Relaxed structures: InAs/Al0.125Ga0.875As0.1875Sb0.8125 on InP(001)

Each layer is strained to the substrate's lattice, and an alloy is one quasirandom cell.

A superlattice of the two layers (Al4As29Ga20In24Sb19), relaxed in r2SCAN:
96
Lattice="8.3226 0 0 0 8.3226 0 0 0 37.4042" pbc="T T T"
In 8.32 0.003 0.666
In 8.32 4.158 0.666
In 4.165 8.302 0.846
In 4.165 4.18 0.852
As 2.029 4.168 2.332
As 6.295 4.165 2.337
As 2.03 8.315 2.33
As 6.294 8.319 2.335
In 2.057 2.08 3.906
In 6.267 2.08 3.912
In 2.051 6.242 3.92
In 6.273 6.243 3.921
As 0.002 2.08 5.515
As 4.16 2.081 5.465
As 0.001 6.242 5.528
As 4.162 6.242 5.468
In 0.001 0.004 7.093
In 4.161 0.001 7.055
In 0.001 4.158 7.093
In 4.161 4.161 7.055
As 2.091 0.001 8.653
As 6.233 0.001 8.653
As 2.091 4.16 8.654
As 6.233 4.16 8.653
In 2.084 2.081 10.234
In 6.24 2.081 10.234
In 2.081 6.243 10.232
In 6.242 6.242 10.232
As 0 2.081 11.814
As 4.161 2.08 11.813
As 0 6.243 11.815
As 4.161 6.244 11.807
In 0.001 0.002 13.4
In 0.001 4.161 13.399
In 4.161 4.164 13.383
In 4.161 8.321 13.388
As 2.089 0 14.976
As 2.091 4.163 14.971
As 6.232 4.164 14.969
As 6.234 8.322 14.973
In 6.218 2.084 16.546
In 2.104 2.084 16.552
In 2.099 6.24 16.554
In 6.224 6.24 16.552
As 8.319 2.087 18.108
As -0.001 6.236 18.115
As 4.164 2.08 18.184
As 4.163 6.243 18.182
Al -0.001 0 19.432
Ga 8.321 4.159 19.467
Ga 4.164 0 19.561
Ga 4.164 4.162 19.551
Sb 2.042 4.167 21.086
Sb 6.281 4.165 21.094
Sb 2.035 8.317 21.084
Sb 6.29 8.319 21.092
Ga 1.98 2.08 22.652
Ga 6.344 2.079 22.664
Al 1.976 6.245 22.695
Ga 6.33 6.243 22.682
As 0.004 2.08 24.128
Sb 4.16 2.08 24.124
As 8.314 6.242 24.145
Sb 4.167 6.241 24.187
Ga 8.322 0.004 25.527
Ga 8.322 4.157 25.526
Ga 4.166 0.031 25.721
Ga 4.166 4.129 25.716
Sb 2.029 0.019 27.199
Sb 6.297 0.023 27.202
Sb 2.032 4.14 27.195
Sb 6.294 4.136 27.198
Ga 2.068 6.238 28.736
Ga 6.256 6.238 28.734
Ga 1.977 2.083 28.816
Ga 6.346 2.083 28.819
As -0.001 2.088 30.285
Sb 4.162 2.078 30.312
Sb -0.001 6.236 30.301
Sb 4.162 6.243 30.312
Al 8.322 0.118 31.748
Ga 8.321 4.059 31.759
Ga 4.162 0.004 31.911
Ga 4.161 4.156 31.901
Sb 2.023 0.018 33.413
Sb 6.296 0.023 33.418
Sb 2.024 4.142 33.406
Sb 6.295 4.136 33.411
Ga 1.992 2.082 35.012
Ga 6.332 2.081 35.026
Al 1.943 6.24 34.995
Ga 6.358 6.239 34.974
Sb 4.164 6.238 36.421
As 0.004 2.081 36.46
Sb 4.16 2.083 36.484
As 8.31 6.242 36.464
